Relaxed surfaces of Fe3CoGa (R-3m)

Miller indices refer to the conventional cell with roughly a = 4.1 Å, c = 24.9 Å. A slab's termination, or an adsorbate's site, needn't be the most stable one. Unless it was free, the lattice is the bulk crystal's, which may come from another functional.

A (2 1 -3 10) slab (18 Co, 54 Fe and 18 Ga atoms, net moment 172.9 μB), relaxed in r2SCAN:
90
Lattice="9.5341 0 0 -1.7228 10.5834 0 0 0 23.5839" pbc="T T F"
Fe 2.214 0.267 7.049
Ga 7.049 0.236 7.154
Fe 5.538 2.241 7.203
Ga 0.871 2.357 7.162
Fe 4.414 4.538 7.192
Fe 3.215 6.662 7.17
Fe 7.885 6.666 7.241
Co -0.316 4.461 7.31
Co 6.563 8.719 7.339
Fe 1.667 8.771 7.276
Fe 2.154 4.31 8.104
Ga 6.926 4.272 8.05
Fe 4.718 0.061 8.201
Ga 0.833 6.428 8.164
Fe 5.58 6.419 8.216
Fe 9.518 0.031 8.307
Fe 3.338 2.105 8.308
Co 8.195 2.158 8.263
Co -0.486 8.52 8.267
Fe 4.319 8.539 8.269
Fe 6.096 1.749 9.447
Fe 4.791 3.87 9.403
Fe 3.425 5.993 9.447
Co 8.262 5.961 9.428
Fe 2.207 8.119 9.408
Co 1.282 1.765 9.501
Fe 0.01 3.858 9.512
Ga 0.835 10.231 9.499
Fe 5.582 10.173 9.534
Ga 7.004 8.075 9.562
Fe 3.939 1.438 10.569
Ga 8.686 1.424 10.612
Fe 7.293 3.53 10.611
Ga 2.56 3.553 10.598
Co 1.296 5.662 10.595
Fe 6.104 5.657 10.577
Fe -0.009 7.75 10.638
Fe 4.752 7.762 10.646
Co -1.294 9.894 10.64
Fe 3.419 9.879 10.654
Fe 3.96 5.33 11.709
Fe 1.723 1.056 11.792
Fe 6.49 1.056 11.792
Co 0.444 3.172 11.805
Fe 5.15 3.184 11.769
Ga -0.816 5.283 11.77
Ga 2.539 7.414 11.813
Co 1.279 9.524 11.779
Fe 6.107 9.512 11.815
Fe 7.297 7.366 11.874
Co 3.017 2.803 12.944
Fe 7.838 2.817 12.93
Fe 1.732 4.946 12.945
Fe 6.505 4.934 12.938
Ga 4.294 0.689 12.972
Fe 9.041 0.675 13.015
Co 0.427 7.034 12.989
Fe 5.153 7.04 13.007
Ga -0.838 9.143 12.985
Fe 3.964 9.166 12.973
Ga 4.253 4.622 14.022
Co 2.164 0.348 14.083
Fe 6.884 0.364 14.137
Ga 0.888 2.465 14.085
Fe 5.675 2.523 14.05
Fe 7.832 6.703 14.137
Fe 1.713 8.838 14.072
Fe -0.484 4.577 14.176
Co 2.995 6.735 14.156
Fe 6.465 8.826 14.181
Fe 0.107 0.008 15.276
Fe 3.461 2.082 15.277
Co 2.209 4.176 15.317
Fe 6.938 4.158 15.315
Co 3.061 10.538 15.321
Fe 8.262 2.052 15.383
Ga 0.89 6.268 15.42
Fe 5.677 6.278 15.368
Fe -0.431 8.386 15.48
Ga 4.331 8.425 15.534
Co 4.694 3.978 16.245
Fe 0.056 3.925 16.308
Fe 3.372 6.031 16.343
Co 2.039 8.236 16.274
Ga 5.93 1.877 16.43
Fe 8.042 6.034 16.414
Fe 6.843 8.158 16.392
Ga 0.852 10.339 16.422
Fe 5.719 10.455 16.381
Fe 1.231 1.846 16.535

A (10-10) slab (18 Co, 54 Fe and 18 Ga atoms, net moment 173 μB), relaxed in r2SCAN:
90
Lattice="4.0528 0 0 0 24.9198 0 0 0 23.4996" pbc="T T F"
Fe 0 2.458 7.011
Ga 0 9.811 7.074
Ga 0 14.862 7.108
Fe 0 22.197 7.12
Fe 0 4.968 7.163
Co 0 7.402 7.175
Fe 0 12.341 7.212
Fe 0 19.747 7.177
Fe 0 -0.001 7.274
Co 0 17.252 7.286
Fe 2.026 10.936 8.09
Ga 2.026 18.301 8.126
Ga 2.026 23.361 8.113
Co 2.026 0.907 8.181
Fe 2.026 3.31 8.194
Fe 2.026 5.81 8.187
Fe 2.026 8.31 8.239
Fe 2.026 13.386 8.219
Co 2.026 15.859 8.221
Fe 2.026 20.817 8.201
Ga 0 1.634 9.439
Fe 0 4.164 9.4
Co 0 9.112 9.434
Fe 0 11.545 9.43
Fe 0 14.003 9.437
Fe 0 19.126 9.384
Fe 0 21.62 9.421
Co 0 24.082 9.411
Ga 0 6.677 9.465
Fe 0 16.567 9.491
Fe 2.026 2.587 10.549
Ga 2.026 9.935 10.542
Fe 2.026 0.004 10.581
Fe 2.026 5.035 10.578
Co 2.026 7.492 10.591
Fe 2.026 12.459 10.571
Ga 2.026 15.002 10.586
Co 2.026 17.446 10.598
Fe 2.026 19.892 10.57
Fe 2.026 22.363 10.556
Co 0 0.827 11.714
Fe 0 3.295 11.733
Fe 0 8.307 11.75
Fe 0 10.869 11.743
Ga 0 18.243 11.733
Fe 0 20.766 11.75
Fe 0 5.744 11.757
Fe 0 13.318 11.767
Co 0 15.786 11.786
Ga 0 23.29 11.766
Ga 2.026 1.611 12.914
Fe 2.026 4.155 12.929
Co 2.026 9.121 12.909
Fe 2.026 11.578 12.922
Fe 2.026 16.609 12.918
Fe 2.026 19.17 12.944
Fe 2.026 21.641 12.929
Co 2.026 24.086 12.901
Ga 2.026 6.678 12.957
Fe 2.026 14.026 12.95
Fe 0 0.046 14.008
Ga 0 9.936 14.035
Fe 0 2.61 14.063
Fe 0 5.068 14.069
Co 0 7.501 14.065
Fe 0 12.449 14.1
Ga 0 14.979 14.061
Co 0 17.451 14.088
Fe 0 19.913 14.079
Fe 0 22.407 14.116
Co 2.026 0.754 15.278
Fe 2.026 3.227 15.281
Fe 2.026 8.303 15.261
Fe 2.026 10.803 15.313
Fe 2.026 13.304 15.306
Co 2.026 15.706 15.318
Fe 2.026 20.716 15.299
Fe 2.026 5.677 15.409
Ga 2.026 18.171 15.387
Ga 2.026 23.232 15.374
Fe 0 16.614 16.226
Co 0 24.281 16.213
Fe 0 4.272 16.287
Co 0 9.212 16.324
Fe 0 11.645 16.337
Fe 0 21.786 16.323
Ga 0 1.751 16.392
Ga 0 6.802 16.425
Fe 0 19.336 16.379
Fe 0 14.155 16.489

A (0 1 -1 20) slab (18 Co, 54 Fe and 18 Ga atoms, net moment 173.3 μB), relaxed in r2SCAN:
90
Lattice="4.0528 0 0 0 24.8296 0 0 0 23.6858" pbc="T T F"
Fe 0 2.616 7.138
Fe 0 0.166 7.229
Fe 0 7.74 7.206
Ga 0 10.183 7.166
Ga 0 19.998 7.165
Fe 0 5.104 7.284
Co 0 12.561 7.266
Fe 0 14.954 7.283
Fe 0 22.5 7.299
Co 0 17.593 7.425
Ga 2.026 16.434 7.985
Fe 2.026 4.087 8.185
Ga 2.026 6.607 8.173
Co 2.026 9.08 8.206
Fe 2.026 1.682 8.342
Fe 2.026 11.61 8.323
Co 2.026 14.03 8.284
Fe 2.026 18.987 8.33
Fe 2.026 21.495 8.321
Fe 2.026 23.963 8.257
Fe 0 0.862 9.444
Co 0 5.863 9.44
Ga 0 3.383 9.549
Fe 0 8.347 9.503
Co 0 10.817 9.518
Ga 0 13.304 9.516
Fe 0 15.861 9.493
Fe 0 18.331 9.583
Fe 0 20.783 9.56
Fe 0 23.254 9.561
Fe 2.026 5.021 10.637
Co 2.026 7.478 10.59
Ga 2.026 9.944 10.582
Fe 2.026 14.942 10.616
Fe 2.026 17.432 10.643
Fe 2.026 22.374 10.648
Ga 2.026 0.054 10.711
Co 2.026 2.528 10.655
Fe 2.026 12.482 10.749
Fe 2.026 19.942 10.756
Ga 0 6.659 11.749
Fe 0 1.722 11.843
Co 0 4.201 11.817
Fe 0 11.631 11.82
Fe 0 14.136 11.843
Fe 0 19.1 11.825
Fe 0 9.172 11.861
Fe 0 16.641 11.866
Ga 0 21.613 11.937
Co 0 24.072 11.869
Fe 2.026 8.33 12.93
Fe 2.026 15.79 12.937
Co 2.026 0.915 13.031
Ga 2.026 3.389 12.975
Fe 2.026 5.899 13.038
Fe 2.026 10.841 13.043
Fe 2.026 23.252 13.048
Fe 2.026 13.331 13.07
Ga 2.026 18.329 13.104
Co 2.026 20.795 13.096
Ga 0 0.06 14.136
Fe 0 5.019 14.124
Fe 0 7.49 14.125
Fe 0 9.942 14.103
Fe 0 2.581 14.242
Fe 0 12.412 14.192
Ga 0 14.968 14.17
Co 0 17.456 14.168
Fe 0 19.926 14.183
Co 0 22.41 14.246
Fe 2.026 1.761 15.343
Fe 2.026 4.309 15.429
Fe 2.026 6.778 15.365
Fe 2.026 9.286 15.356
Co 2.026 14.243 15.402
Fe 2.026 16.662 15.363
Co 2.026 19.193 15.48
Ga 2.026 21.666 15.513
Fe 2.026 24.186 15.5
Ga 2.026 11.839 15.7
Co 0 10.68 16.261
Fe 0 5.773 16.387
Fe 0 13.318 16.403
Co 0 15.712 16.42
Fe 0 23.169 16.402
Fe 0 0.828 16.548
Fe 0 3.277 16.457
Ga 0 8.274 16.52
Ga 0 18.09 16.519
Fe 0 20.532 16.48

A (01-18) slab (10 Co, 30 Fe and 10 Ga atoms, net moment 97 μB), relaxed in r2SCAN with the first 18 atoms held:
50
Lattice="4.0528 0 0 0 12.514 0 0 0 25.3133" pbc="T T F"
Fe 0 0.693 10.729
Co 0 6.977 10.76
Co 2.026 8.953 11.223
Fe 2.026 2.723 11.254
Ga 0 4.71 11.73
Fe 0 10.985 11.751
Fe 2.026 0.395 12.156
Fe 2.026 6.652 12.156
Fe 0 2.32 12.562
Ga 0 8.595 12.583
Co 2.026 4.352 13.089
Fe 2.026 10.582 13.058
Fe 0 0.098 13.584
Co 0 6.328 13.553
Ga 2.026 2.084 14.059
Fe 2.026 8.36 14.08
Fe 0 4.027 14.486
Fe 0 10.284 14.486
Fe 0 3.987 7.079
Ga 0 9.959 7.121
Fe 2.026 5.592 7.517
Fe 2.026 11.855 7.624
Fe 0 7.576 7.821
Ga 0 1.381 7.93
Fe 2.026 3.291 8.39
Co 2.026 9.576 8.395
Co 0 11.599 8.852
Fe 0 5.394 8.955
Fe 2.026 1.06 9.375
Ga 2.026 7.319 9.387
Fe 0 3.034 9.822
Fe 0 9.251 9.833
Fe 2.026 4.928 10.228
Ga 2.026 11.209 10.268
Ga 2.026 6.001 14.927
Fe 2.026 12.225 14.895
Co 0 1.742 15.42
Fe 0 7.947 15.406
Co 2.026 3.727 15.882
Fe 2.026 10.021 15.952
Fe 0 5.654 16.42
Ga 0 11.886 16.356
Fe 2.026 1.426 16.77
Fe 2.026 7.709 16.889
Ga 0 3.312 17.341
Fe 0 9.485 17.336
Fe 2.026 5.282 17.636
Co 2.026 11.791 17.696
Co 0 0.929 18.114
Fe 0 7.203 18.159
